Relaxed surfaces of ZnTi4B7Cd3 (P-3m1)

Miller indices refer to the conventional cell with roughly a = 3.0 Å, c = 90.4 Å. A slab's termination, or an adsorbate's site, needn't be the most stable one. Unless it was free, the lattice is the bulk crystal's, which may come from another functional.

A (0001) slab (28 B, 12 Cd, 16 Ti and 4 Zn atoms), relaxed in r2SCAN with the first 56 atoms held:
60
Lattice="3.0177 0 0 -1.5089 2.6134 0 0 0 102.6571" pbc="T T F"
Zn 1.509 0.871 12.334
Ti 0 0 14.502
B 0 1.742 16.039
B 1.509 0.871 16.052
Ti 0 0 17.666
B 1.509 0.871 19.286
B 0 1.742 19.284
Ti 0 0 20.904
B 1.509 0.871 22.514
B 0 1.742 22.513
Ti 0 0 24.124
B 1.509 0.871 25.739
B 0 1.742 25.739
Ti 0 0 27.354
B 1.509 0.871 28.965
B 0 1.742 28.966
Ti 0 0 30.574
B 1.509 0.871 32.192
B 0 1.742 32.195
Ti 0 0 33.812
B 1.509 0.871 35.428
B 0 1.742 35.44
Ti 0 0 36.979
Zn 1.509 0.871 39.163
Zn 0 1.742 41.215
Ti 0 0 43.399
B 1.509 0.871 44.938
B 0 1.742 44.95
Ti 0 0 46.566
B 1.509 0.871 48.183
B 0 1.742 48.186
Ti 0 0 49.804
B 1.509 0.871 51.412
B 0 1.742 51.413
Ti 0 0 53.024
B 1.509 0.871 54.639
B 0 1.742 54.639
Ti 0 0 56.254
B 1.509 0.871 57.865
B 0 1.742 57.864
Ti 0 0 59.474
B 1.509 0.871 61.094
B 0 1.742 61.092
Ti 0 0 62.712
B 1.509 0.871 64.339
B 0 1.742 64.326
Ti 0 0 65.876
Zn 0 1.742 68.044
Cd 1.509 0.871 70.363
Cd 0 1.742 73.028
Cd 1.509 0.871 75.756
Cd 0 1.742 78.548
Cd 1.509 0.871 81.366
Cd 0 1.742 84.149
Cd 1.509 0.871 86.914
Cd 0 1.742 89.697
Cd 1.509 0.871 7.224
Cd 0 1.742 9.975
Cd 1.509 0.871 92.53
Cd 0 1.742 95.383

A (0001) slab (28 B, 12 Cd, 16 Ti and 4 Zn atoms), relaxed in r2SCAN with the first 56 atoms held:
60
Lattice="3.0177 0 0 -1.5089 2.6134 0 0 0 102.593" pbc="T T F"
Cd 0 1.742 12.743
Zn 1.509 0.871 15.062
Ti 0 0 17.23
B 1.509 0.871 18.78
B 0 1.742 18.767
Ti 0 0 20.394
B 1.509 0.871 22.014
B 0 1.742 22.012
Ti 0 0 23.632
B 1.509 0.871 25.242
B 0 1.742 25.24
Ti 0 0 26.852
B 1.509 0.871 28.467
B 0 1.742 28.467
Ti 0 0 30.082
B 1.509 0.871 31.693
B 0 1.742 31.694
Ti 0 0 33.302
B 1.509 0.871 34.92
B 0 1.742 34.922
Ti 0 0 36.54
B 1.509 0.871 38.155
B 0 1.742 38.168
Ti 0 0 39.706
Zn 1.509 0.871 41.891
Zn 0 1.742 43.943
Ti 0 0 46.127
B 1.509 0.871 47.666
B 0 1.742 47.678
Ti 0 0 49.294
B 1.509 0.871 50.911
B 0 1.742 50.914
Ti 0 0 52.531
B 1.509 0.871 54.14
B 0 1.742 54.141
Ti 0 0 55.752
B 1.509 0.871 57.367
B 0 1.742 57.367
Ti 0 0 58.982
B 1.509 0.871 60.593
B 0 1.742 60.592
Ti 0 0 62.202
B 1.509 0.871 63.822
B 0 1.742 63.819
Ti 0 0 65.44
B 1.509 0.871 67.066
B 0 1.742 67.054
Ti 0 0 68.604
Zn 0 1.742 70.771
Cd 1.509 0.871 73.091
Cd 0 1.742 75.756
Cd 1.509 0.871 78.484
Cd 0 1.742 81.276
Cd 1.509 0.871 84.094
Cd 0 1.742 86.877
Cd 1.509 0.871 89.642
Cd 0 1.742 7.272
Cd 1.509 0.871 10.052
Cd 0 1.742 92.45
Cd 1.509 0.871 95.261

A (0001) slab (28 B, 12 Cd, 16 Ti and 4 Zn atoms), relaxed in r2SCAN:
60
Lattice="3.0177 0 0 -1.5089 2.6134 0 0 0 102.6202" pbc="T T F"
Cd 1.509 0.871 7.036
Cd 0 1.742 9.877
Cd 1.509 0.871 12.754
Cd 0 1.742 15.633
Cd 1.509 0.871 18.443
Cd 0 1.742 21.135
Zn 1.509 0.871 23.463
Ti 0 0 25.627
B 1.509 0.871 27.178
B 0 1.742 27.164
Ti 0 0 28.791
B 1.509 0.871 30.411
B 0 1.742 30.408
Ti 0 0 32.028
B 1.509 0.871 33.636
B 0 1.742 33.636
Ti 0 0 35.247
B 1.509 0.871 36.861
B 0 1.742 36.861
Ti 0 0 38.475
B 1.509 0.871 40.086
B 0 1.742 40.087
Ti 0 0 41.694
B 1.509 0.871 43.312
B 0 1.742 43.314
Ti 0 0 44.931
B 1.509 0.871 46.547
B 0 1.742 46.56
Ti 0 0 48.098
Zn 1.509 0.871 50.284
Zn 0 1.742 52.336
Ti 0 0 54.522
B 1.509 0.871 56.061
B 0 1.742 56.073
Ti 0 0 57.689
B 1.509 0.871 59.306
B 0 1.742 59.308
Ti 0 0 60.926
B 1.509 0.871 62.534
B 0 1.742 62.535
Ti 0 0 64.145
B 1.509 0.871 65.759
B 0 1.742 65.759
Ti 0 0 67.373
B 1.509 0.871 68.985
B 0 1.742 68.984
Ti 0 0 70.592
B 1.509 0.871 72.212
B 0 1.742 72.209
Ti 0 0 73.829
B 0 1.742 75.442
B 1.509 0.871 75.456
Ti 0 0 76.993
Zn 0 1.742 79.158
Cd 1.509 0.871 81.485
Cd 0 1.742 84.178
Cd 1.509 0.871 86.987
Cd 0 1.742 89.866
Cd 1.509 0.871 92.743
Cd 0 1.742 95.584

A (10-13) slab (112 B, 48 Cd, 64 Ti and 16 Zn atoms), relaxed in r2SCAN with the first 137 atoms held:
240
Lattice="3.0177 0 0 1.5089 91.0233 0 0 0 29.0417" pbc="T T F"
Cd 1.509 48.798 11.61
B 1.509 69.148 11.62
B 3.018 78.866 11.586
B 3.018 20.075 11.75
B 1.509 10.356 11.784
Cd 3.018 40.424 11.76
B 1.509 72.363 11.898
B 3.018 82.083 11.864
Ti 3.018 2.298 11.961
B 3.018 23.297 12.028
B 1.509 13.571 12.062
Cd 1.509 54.388 12.093
Ti 3.018 64.306 12.076
B 3.018 85.316 12.144
Ti 3.018 5.453 12.234
Cd 3.018 45.951 12.238
B 1.509 75.577 12.176
B 1.509 16.785 12.34
Zn 3.018 27.001 12.348
Ti 3.018 67.458 12.349
Ti 3.018 8.678 12.513
B 1.509 78.79 12.454
Zn 1.509 0.047 12.641
B 1.509 20.002 12.618
Cd 1.509 59.761 12.557
Ti 3.018 70.685 12.628
Cd 3.018 51.531 12.72
B 1.509 82.006 12.732
Ti 3.018 11.887 12.79
Cd 3.018 31.967 12.778
B 1.509 23.234 12.897
Ti 3.018 73.892 12.905
B 1.509 3.768 12.963
B 1.509 85.229 13.011
Ti 3.018 15.105 13.069
B 1.509 65.763 13.076
B 1.509 6.992 13.242
Cd 3.018 57.031 13.196
Ti 3.018 77.111 13.183
Ti 3.018 18.313 13.346
Cd 3.018 37.466 13.253
Zn 1.509 88.951 13.332
Cd 1.509 29.237 13.416
B 1.509 68.995 13.356
B 1.509 10.207 13.52
Ti 3.018 80.319 13.46
Ti 3.018 21.539 13.625
Zn 3.018 61.997 13.625
B 1.509 72.212 13.634
Cd 3.018 43.046 13.736
Ti 3.018 83.544 13.739
B 3.018 3.681 13.83
B 1.509 13.421 13.797
Ti 3.018 24.691 13.897
Cd 1.509 34.609 13.881
B 3.018 65.7 13.945
B 1.509 75.426 13.912
Ti 3.018 86.699 14.012
B 3.018 6.914 14.109
B 1.509 16.634 14.075
Cd 3.018 48.573 14.213
B 3.018 68.923 14.224
B 1.509 78.641 14.19
B 3.018 10.131 14.387
B 1.509 19.849 14.353
Cd 1.509 40.199 14.364
B 3.018 72.138 14.502
B 1.509 81.858 14.468
Ti 1.509 2.073 14.565
B 1.509 23.072 14.632
B 3.018 13.346 14.665
Cd 3.018 54.163 14.697
Ti 1.509 64.081 14.68
B 1.509 85.091 14.747
Ti 1.509 5.228 14.838
Cd 1.509 45.726 14.842
B 3.018 75.352 14.78
B 3.018 16.56 14.943
Zn 1.509 26.776 14.952
Ti 1.509 67.233 14.952
Ti 1.509 8.453 15.117
B 3.018 78.565 15.058
B 3.018 19.777 15.221
Cd 3.018 59.536 15.161
Ti 1.509 70.46 15.231
Zn 1.509 90.845 15.245
Cd 1.509 51.306 15.324
B 3.018 81.78 15.336
Ti 1.509 11.662 15.394
Cd 1.509 31.741 15.381
B 3.018 23.009 15.501
Ti 1.509 73.667 15.509
B 3.018 3.543 15.567
B 3.018 85.004 15.614
Ti 1.509 14.88 15.672
B 3.018 65.538 15.68
B 3.018 6.767 15.845
Cd 1.509 56.806 15.8
Ti 1.509 76.885 15.787
Ti 1.509 18.087 15.95
Cd 1.509 37.241 15.857
Zn 3.018 88.726 15.936
Cd 3.018 29.011 16.02
B 3.018 68.77 15.96
B 3.018 9.982 16.123
Ti 1.509 80.094 16.064
Ti 1.509 21.314 16.229
Zn 1.509 61.771 16.229
B 3.018 71.987 16.238
Cd 1.509 42.821 16.339
Ti 1.509 83.319 16.343
B 1.509 3.456 16.434
B 3.018 13.196 16.401
Ti 1.509 24.466 16.501
Cd 3.018 34.384 16.484
B 1.509 65.475 16.549
B 3.018 75.201 16.516
Ti 1.509 86.474 16.616
B 1.509 6.689 16.713
B 3.018 16.409 16.679
Cd 1.509 48.348 16.817
B 1.509 68.698 16.828
B 3.018 78.416 16.794
B 1.509 9.906 16.991
B 3.018 19.624 16.957
Cd 3.018 39.974 16.968
B 1.509 71.913 17.106
B 3.018 81.633 17.072
Ti 3.018 1.848 17.169
B 3.018 22.847 17.236
B 1.509 13.121 17.269
Cd 1.509 53.938 17.3
Ti 3.018 63.856 17.283
Ti 3.018 5.003 17.442
Cd 3.018 45.501 17.445
B 1.509 75.126 17.384
B 3.018 84.866 17.351
Cd 3.018 58.221 7.317
B 1.509 4.098 8.053
Cd 1.509 55.917 8.412
B 1.509 69.399 8.4
B 3.018 4.077 8.56
B 1.509 10.637 8.58
B 1.509 72.669 8.681
B 3.018 69.297 8.927
B 3.018 10.595 9.106
Zn 3.018 62.365 9.094
Cd 1.509 60.083 9.165
B 3.018 72.68 9.222
Ti 1.509 2.411 9.461
Cd 3.018 53.657 9.494
B 1.509 82.285 9.536
Ti 1.509 64.479 9.601
Ti 1.509 5.635 9.683
B 1.509 23.49 9.7
Ti 1.509 67.652 9.818
Ti 1.509 8.908 9.964
Cd 1.509 51.199 10.009
Ti 1.509 70.91 10.023
B 3.018 82.241 10.062
Zn 3.018 0.146 10.204
Ti 1.509 12.104 10.244
B 3.018 23.447 10.227
B 3.018 3.968 10.351
Ti 1.509 74.139 10.369
Cd 3.018 57.778 10.459
B 3.018 65.978 10.459
B 3.018 7.211 10.602
Ti 1.509 15.335 10.598
B 3.018 69.205 10.735
Ti 1.509 77.329 10.73
B 3.018 10.438 10.904
Ti 1.509 18.523 10.877
Ti 1.509 80.554 10.918
Zn 3.018 89.088 10.875
B 3.018 72.46 11.019
Ti 1.509 21.761 11.08
Cd 1.509 43.23 11.145
B 1.509 3.908 11.227
B 3.018 13.678 11.172
Ti 1.509 83.76 11.204
Ti 1.509 24.924 11.332
Zn 1.509 62.187 11.317
B 1.509 65.926 11.337
B 3.018 75.684 11.294
B 3.018 16.865 11.445
B 1.509 7.135 11.47
Ti 1.509 86.903 11.491
Zn 3.018 26.55 17.494
Ti 3.018 67.013 17.497
Ti 3.018 8.224 17.649
B 1.509 16.337 17.566
Ti 3.018 70.246 17.682
B 1.509 78.361 17.679
Zn 3.018 90.691 17.722
B 1.509 19.576 17.841
Ti 3.018 11.422 17.915
Cd 3.018 51.306 18.036
Ti 3.018 73.433 18.04
B 1.509 81.57 17.953
B 1.509 22.803 18.116
B 1.509 84.805 18.226
Ti 3.018 14.637 18.263
Cd 3.018 31.281 18.327
B 1.509 65.342 18.356
Ti 3.018 76.664 18.388
Zn 1.509 88.615 18.385
B 1.509 6.543 18.528
Ti 3.018 17.893 18.544
Cd 1.509 28.727 18.61
Ti 3.018 79.904 18.598
Ti 3.018 21.132 18.758
Cd 1.509 33.779 18.891
B 3.018 65.305 18.89
Ti 3.018 83.128 18.883
Ti 3.018 24.276 19.007
B 3.018 6.507 19.06
B 1.509 12.881 19.07
Ti 3.018 86.354 19.126
B 1.509 74.893 19.186
B 1.509 16.184 19.365
Cd 3.018 48.603 19.443
Cd 1.509 41.016 19.451
B 1.509 78.271 19.487
B 3.018 12.878 19.609
B 1.509 19.488 19.648
B 3.018 74.9 19.728
Cd 3.018 43.505 19.795
B 3.018 16.139 19.917
Cd 3.018 38.484 19.865
B 3.018 78.168 20.015
B 1.509 84.685 20.015
Cd 1.509 46.101 20.098
B 3.018 19.393 20.175
Zn 1.509 26.257 20.159
B 3.018 84.659 20.523
Cd 1.509 36.136 20.784
Cd 3.018 28.424 21.287
Cd 1.509 31.06 21.365
Cd 3.018 33.661 21.589

A (01-11) slab (112 B, 48 Cd, 64 Ti and 16 Zn atoms), relaxed in r2SCAN with the first 155 atoms held:
240
Lattice="3.0177 0 0 -1.5089 90.7227 0 0 0 30.0232" pbc="T T F"
Ti 0 25.827 11.659
Cd 1.509 55.271 11.682
Ti 0 19.427 11.844
Ti 0 22.664 11.75
Cd 1.509 49.663 11.844
B 0 82.854 11.759
Ti 0 16.209 11.936
Ti 0 12.98 12.03
Cd 1.509 44.118 12.004
B 0 73.18 12.038
Ti 0 9.761 12.122
B 0 69.954 12.131
Ti 0 6.525 12.216
Cd 1.509 38.519 12.165
Ti 0 3.36 12.307
Cd 1.509 33.001 12.324
Zn 0 63.005 12.331
Zn 1.509 28.019 12.468
Cd 0 58.023 12.474
Ti 1.509 87.664 12.492
B 1.509 24.303 12.575
Cd 0 52.505 12.633
Ti 1.509 84.499 12.583
B 1.509 21.07 12.668
Ti 1.509 81.263 12.676
B 1.509 17.844 12.761
Cd 0 46.906 12.795
Ti 1.509 78.044 12.769
B 1.509 11.395 12.947
B 1.509 14.62 12.854
Ti 1.509 74.815 12.862
B 1.509 8.169 13.04
Cd 0 41.361 12.955
Ti 1.509 68.359 13.048
Ti 1.509 71.597 12.955
B 1.509 4.935 13.133
Cd 0 35.753 13.116
Ti 1.509 65.197 13.139
Zn 1.509 1.201 13.24
Cd 0 30.362 13.272
B 0 24.34 13.445
B 0 86.151 13.407
B 0 21.097 13.539
B 0 82.907 13.5
B 0 17.87 13.632
B 0 79.68 13.593
B 0 14.645 13.725
B 0 76.454 13.686
B 0 11.419 13.818
B 0 73.229 13.779
B 0 8.192 13.911
B 0 70.002 13.872
B 0 4.948 14.004
B 0 66.759 13.966
Cd 0 60.737 14.139
Zn 1.509 89.898 14.17
Ti 1.509 25.903 14.272
Cd 0 55.346 14.295
B 1.509 86.164 14.278
Ti 1.509 22.74 14.363
B 1.509 82.93 14.371
Ti 1.509 16.284 14.549
Ti 1.509 19.503 14.456
Cd 0 49.738 14.456
B 1.509 79.704 14.464
Ti 1.509 13.055 14.642
Cd 0 44.193 14.616
B 1.509 73.255 14.65
B 1.509 76.48 14.557
Ti 1.509 9.836 14.735
B 1.509 70.029 14.743
Ti 1.509 6.6 14.828
Cd 0 38.594 14.777
B 1.509 66.796 14.836
Ti 1.509 3.435 14.919
Cd 0 33.076 14.936
Zn 1.509 63.08 14.943
Zn 0 28.094 15.08
Cd 1.509 58.098 15.087
Ti 0 87.739 15.104
B 0 24.378 15.187
Cd 1.509 52.58 15.246
Ti 0 84.574 15.195
B 0 21.145 15.28
Ti 0 81.338 15.289
B 0 17.919 15.373
Cd 1.509 46.982 15.407
Ti 0 78.119 15.381
B 0 14.695 15.466
Ti 0 74.89 15.474
B 0 11.47 15.559
Cd 1.509 41.436 15.567
Ti 0 71.672 15.567
B 0 5.01 15.745
B 0 8.245 15.652
Cd 1.509 35.828 15.729
Ti 0 68.435 15.66
Ti 0 65.272 15.752
Zn 0 1.276 15.853
Cd 1.509 30.438 15.884
B 1.509 86.226 16.019
B 1.509 24.416 16.058
B 1.509 82.983 16.113
B 1.509 17.945 16.244
B 1.509 21.173 16.151
B 1.509 79.755 16.206
B 1.509 14.72 16.337
B 1.509 76.529 16.299
B 1.509 11.495 16.43
B 1.509 73.304 16.392
B 1.509 8.267 16.523
B 1.509 70.077 16.485
B 1.509 5.023 16.616
B 1.509 66.834 16.578
Cd 1.509 60.812 16.752
Zn 0 89.973 16.783
Ti 0 25.978 16.884
Cd 1.509 55.422 16.907
B 0 86.239 16.89
Ti 0 22.815 16.975
B 0 83.005 16.984
Ti 0 19.578 17.068
Cd 1.509 49.813 17.069
B 0 79.779 17.077
Ti 0 16.36 17.161
Cd 1.509 44.268 17.228
B 0 76.555 17.169
Ti 0 9.912 17.347
Ti 0 13.131 17.254
B 0 73.331 17.262
Ti 0 6.676 17.44
Cd 1.509 38.669 17.39
B 0 66.872 17.449
B 0 70.105 17.355
Ti 0 3.51 17.531
Cd 1.509 33.152 17.549
Zn 0 63.156 17.556
Zn 1.509 28.169 17.692
Cd 0 58.173 17.699
Ti 1.509 87.815 17.716
Ti 1.509 84.649 17.808
B 1.509 21.22 17.893
Cd 0 52.656 17.858
Ti 1.509 81.413 17.901
B 1.509 17.994 17.986
Cd 0 47.057 18.02
Ti 1.509 78.194 17.994
B 1.509 14.77 18.079
Ti 1.509 74.965 18.087
Cd 0 41.512 18.179
Ti 1.509 71.747 18.18
B 1.509 8.32 18.264
Cd 0 35.903 18.341
Ti 1.509 68.51 18.273
Ti 1.509 65.347 18.364
B 1.509 24.256 7.655
B 1.509 11.25 7.983
B 1.509 4.698 8.218
B 0 24.251 8.165
B 0 11.269 8.51
B 0 4.735 8.724
Ti 1.509 22.625 9.184
Ti 1.509 25.851 9.162
Ti 1.509 16.158 9.445
Ti 1.509 19.344 9.351
Ti 1.509 12.9 9.467
Ti 1.509 9.695 9.563
Ti 1.509 6.413 9.662
Cd 0 33.106 9.699
Ti 1.509 3.183 9.813
Cd 1.509 30.452 9.937
B 0 20.972 10.011
B 0 24.247 9.955
B 0 17.77 10.116
Zn 0 28.096 10.093
B 0 14.576 10.202
B 0 11.324 10.316
B 0 8.083 10.392
Cd 1.509 35.683 10.412
B 0 4.833 10.516
Zn 0 1.021 10.8
B 1.509 24.26 10.832
B 1.509 21.025 10.893
B 1.509 17.796 11.007
B 1.509 14.573 11.085
B 1.509 11.345 11.194
B 1.509 82.836 11.166
B 1.509 8.108 11.263
B 1.509 4.875 11.393
B 1.509 73.14 11.434
Cd 1.509 60.643 11.484
B 1.509 69.962 11.527
Zn 0 89.767 11.703
Zn 1.509 1.408 18.327
B 0 21.217 18.492
Cd 0 30.548 18.531
B 0 18.015 18.6
B 0 86.301 18.631
B 0 14.807 18.678
B 0 79.84 18.837
B 0 83.073 18.751
B 0 8.333 18.857
B 0 76.596 18.931
B 0 73.373 19.02
B 0 70.147 19.127
B 0 66.915 19.193
Zn 1.509 90.15 19.224
B 1.509 86.344 19.508
B 1.509 83.101 19.622
B 1.509 79.877 19.714
B 1.509 76.607 19.806
Cd 0 55.67 19.897
B 1.509 73.375 19.901
Cd 0 60.797 19.965
Zn 1.509 63.126 19.961
B 1.509 70.194 20.007
Cd 0 38.916 20.115
B 1.509 66.93 20.07
Cd 1.509 43.096 20.159
Cd 0 50.574 20.175
Ti 0 87.992 20.216
Cd 1.509 58.23 20.353
Ti 0 81.516 20.449
Ti 0 84.762 20.359
Cd 1.509 48.074 20.513
Cd 1.509 53.167 20.493
Ti 0 75.012 20.641
Ti 0 78.267 20.612
Ti 0 71.811 20.657
Cd 0 45.525 20.788
Ti 0 68.552 20.838
Ti 0 65.341 20.879
B 1.509 86.442 21.3
B 1.509 79.993 21.522
B 1.509 76.595 21.618
B 0 86.476 21.807
B 1.509 66.939 21.862
B 0 79.95 22.057
B 0 76.669 22.152
B 0 66.941 22.377

A (10-12) slab (112 B, 48 Cd, 64 Ti and 16 Zn atoms), relaxed in r2SCAN with the first 118 atoms held:
240
Lattice="3.0177 0 0 0 90.8355 0 0 0 28.0673" pbc="T T F"
Ti 0 2.904 11.609
B 1.509 17.397 11.572
Cd 0 32.584 11.575
Zn 0 62.626 11.561
B 1.509 79.28 11.648
Ti 0 6.066 11.791
B 1.509 20.62 11.758
B 0 66.337 11.775
B 1.509 82.503 11.834
B 1.509 23.859 11.944
Cd 0 38.095 11.892
Ti 0 9.298 11.978
B 0 69.567 11.961
B 1.509 85.743 12.021
B 0 72.788 12.147
Ti 0 12.513 12.163
Cd 0 43.687 12.215
Ti 0 15.738 12.349
Cd 1.509 29.873 12.291
B 0 76.009 12.332
Zn 1.509 0.673 12.353
Ti 0 18.952 12.534
Cd 0 49.225 12.534
B 0 79.229 12.518
B 1.509 4.403 12.568
Cd 1.509 35.257 12.601
Ti 1.509 64.74 12.556
Ti 0 22.185 12.721
Ti 1.509 67.899 12.738
B 0 82.451 12.704
B 1.509 7.633 12.754
B 1.509 10.855 12.94
Ti 0 25.344 12.903
Cd 1.509 40.858 12.924
Cd 0 54.826 12.857
Ti 1.509 71.132 12.924
B 0 85.681 12.89
B 1.509 14.075 13.126
Ti 1.509 74.346 13.109
Zn 0 89.41 13.105
Cd 1.509 46.397 13.243
Cd 0 60.21 13.167
B 1.509 17.295 13.311
Ti 1.509 77.571 13.295
B 0 4.34 13.437
B 1.509 20.517 13.497
B 0 66.225 13.514
Ti 1.509 80.786 13.48
B 0 7.58 13.624
Cd 1.509 51.989 13.566
B 1.509 23.746 13.683
B 0 69.464 13.7
Ti 1.509 84.018 13.667
B 0 10.804 13.81
Ti 1.509 87.179 13.849
Zn 1.509 27.458 13.897
Cd 1.509 57.5 13.883
B 0 72.687 13.886
B 0 14.025 13.995
B 0 75.908 14.072
Ti 1.509 2.754 14.218
B 0 17.246 14.181
Cd 1.509 32.434 14.184
Zn 1.509 62.476 14.17
B 0 79.13 14.258
Ti 1.509 5.915 14.401
B 0 20.47 14.367
B 1.509 66.187 14.384
B 0 82.353 14.443
Cd 1.509 37.944 14.502
Ti 1.509 9.147 14.587
B 0 23.709 14.554
B 1.509 69.416 14.57
B 0 85.593 14.63
Ti 1.509 12.362 14.772
Cd 1.509 43.536 14.824
B 1.509 72.638 14.756
Cd 0 29.723 14.9
B 1.509 75.858 14.942
Zn 0 0.523 14.962
Ti 1.509 15.587 14.958
Ti 1.509 18.802 15.143
Cd 1.509 49.075 15.143
B 1.509 79.079 15.127
B 0 4.252 15.177
Cd 0 35.107 15.211
Ti 0 64.589 15.165
Ti 1.509 22.035 15.33
Ti 0 67.748 15.347
B 1.509 82.3 15.313
B 0 7.482 15.364
B 0 10.704 15.549
Ti 1.509 25.194 15.512
Cd 0 40.708 15.533
Cd 1.509 54.676 15.466
Ti 0 70.981 15.533
B 1.509 85.531 15.499
B 0 13.925 15.735
Ti 0 74.195 15.718
Zn 1.509 89.26 15.714
Cd 1.509 60.06 15.776
B 0 17.145 15.92
Cd 0 46.246 15.853
Ti 0 77.42 15.904
B 1.509 4.19 16.046
B 0 20.367 16.106
B 1.509 66.074 16.123
Ti 0 80.635 16.09
B 1.509 7.43 16.233
Cd 0 51.838 16.175
B 0 23.596 16.292
B 1.509 69.313 16.31
Ti 0 83.868 16.276
B 1.509 10.653 16.419
Zn 0 27.307 16.506
Cd 0 57.349 16.493
B 1.509 72.537 16.495
Ti 0 87.029 16.458
B 1.509 4.608 7.644
Cd 0 55.461 7.742
Cd 1.509 58.056 7.893
Cd 0 60.688 7.872
B 0 4.601 8.157
Cd 1.509 53.02 8.608
B 0 69.704 8.738
B 1.509 24.06 8.757
Zn 1.509 62.871 8.94
B 0 72.948 8.905
Ti 1.509 2.962 9.09
B 0 76.196 9.096
Ti 1.509 6.185 9.225
B 0 24.025 9.275
B 1.509 69.622 9.269
B 0 79.437 9.285
Ti 1.509 9.456 9.487
B 1.509 72.927 9.458
B 0 82.676 9.491
Cd 1.509 43.146 9.577
B 1.509 76.163 9.647
Ti 1.509 12.655 9.663
Cd 0 50.789 9.749
B 1.509 79.395 9.84
Zn 0 0.718 9.906
Ti 1.509 15.889 9.854
Cd 0 45.749 9.917
B 0 4.535 9.95
Cd 1.509 48.246 10.039
Ti 0 64.875 10.034
B 1.509 82.694 10.03
B 0 7.811 10.102
Ti 1.509 19.083 10.055
Ti 1.509 22.343 10.168
Cd 0 40.654 10.237
Ti 0 68.007 10.204
B 0 11.017 10.294
Ti 0 71.244 10.329
Ti 1.509 25.536 10.366
Cd 1.509 55.402 10.443
B 0 14.229 10.474
Ti 0 74.487 10.525
Cd 1.509 60.421 10.557
Zn 1.509 89.481 10.633
B 0 17.439 10.672
Ti 0 77.725 10.715
B 1.509 4.497 10.826
B 0 20.64 10.861
Cd 0 57.895 10.943
B 1.509 66.359 10.895
Ti 0 80.963 10.894
B 1.509 7.731 10.983
B 0 23.906 11.067
B 1.509 69.587 11.076
Ti 0 84.191 11.142
B 1.509 10.955 11.186
B 1.509 72.831 11.259
Ti 0 87.314 11.326
B 1.509 14.176 11.369
Zn 0 27.67 11.406
B 1.509 76.058 11.445
B 1.509 13.875 16.622
Ti 0 2.619 16.741
Zn 0 62.264 16.661
B 1.509 75.757 16.698
B 1.509 17.102 16.808
Ti 0 5.742 16.925
B 1.509 78.978 16.882
B 1.509 20.346 16.991
B 0 66.027 17
Cd 0 32.039 17.124
B 1.509 82.202 17.085
Ti 0 8.97 17.174
B 1.509 23.574 17.172
B 0 69.293 17.207
B 1.509 85.437 17.242
Zn 1.509 0.453 17.435
Ti 0 12.208 17.352
B 0 72.495 17.395
Ti 0 15.446 17.542
Cd 1.509 29.512 17.511
Cd 1.509 34.531 17.624
B 0 75.704 17.593
Ti 0 18.689 17.738
Ti 1.509 64.397 17.701
Cd 0 49.279 17.83
B 0 78.916 17.774
Ti 0 21.926 17.863
Ti 1.509 67.59 17.899
B 1.509 7.24 18.037
Ti 0 25.058 18.033
Cd 1.509 41.687 18.029
Ti 1.509 70.85 18.013
B 0 82.122 17.965
B 0 85.398 18.117
B 1.509 10.539 18.227
Cd 0 44.184 18.15
Ti 1.509 74.044 18.213
Zn 0 89.215 18.161
Cd 0 39.144 18.319
B 1.509 13.77 18.421
Ti 1.509 77.278 18.404
Cd 1.509 46.787 18.49
B 0 7.257 18.576
B 1.509 17.006 18.609
Ti 1.509 80.478 18.581
B 0 10.497 18.782
B 1.509 20.311 18.799
B 0 65.908 18.792
Ti 1.509 83.748 18.842
B 0 13.737 18.971
Ti 1.509 86.971 18.978
Zn 1.509 27.062 19.127
B 0 16.986 19.162
B 0 20.23 19.329
B 1.509 65.873 19.311
Cd 1.509 36.913 19.459
B 0 85.332 19.91
Cd 0 29.245 20.195
Cd 1.509 31.877 20.175
Cd 0 34.472 20.325
B 1.509 85.325 20.423
